Relaxed crystal structures

PdRuF6 (R-3), relaxed in r2SCAN+rVV10:
{"group": "R-3", "cell": {"a": 4.967, "c": 14.214}, "sites": [["Ru", "3a", 0, 0, 0], ["Pd", "3b", 0, 0, 0.5], ["F", "18f", 0.9842, 0.305, 0.0793]]}

AgRuF6 (R-3), relaxed in r2SCAN+rVV10:
{"group": "R-3", "cell": {"a": 5.089, "c": 14.829}, "sites": [["Ru", "3a", 0, 0, 0], ["Ag", "3b", 0, 0, 0.5], ["F", "18f", 0.9677, 0.2822, 0.0738]]}

PdRuF7 (P-1), relaxed in r2SCAN+rVV10:
{"group": "P-1", "cell": {"a": 5.604, "b": 5.608, "c": 4.259, "alpha": 120.56, "beta": 89.3, "gamma": 91.34}, "sites": [["Ru", "1a", 0, 0, 0], ["Pd", "1h", 0.5, 0.5, 0.5], ["F", "1e", 0.5, 0.5, 0], ["F", "2i", 0.2966, 0.106, 0.2512], ["F", "2i", 0.168, 0.7124, 0.6065], ["F", "2i", 0.0725, 0.2422, 0.8437]]}

RuMoF6 (R-3), relaxed in r2SCAN+rVV10:
{"group": "R-3", "cell": {"a": 4.982, "c": 14.072}, "sites": [["Ru", "3a", 0, 0, 0], ["Mo", "3b", 0, 0, 0.5], ["F", "18f", 0.0049, 0.3443, 0.7506]]}
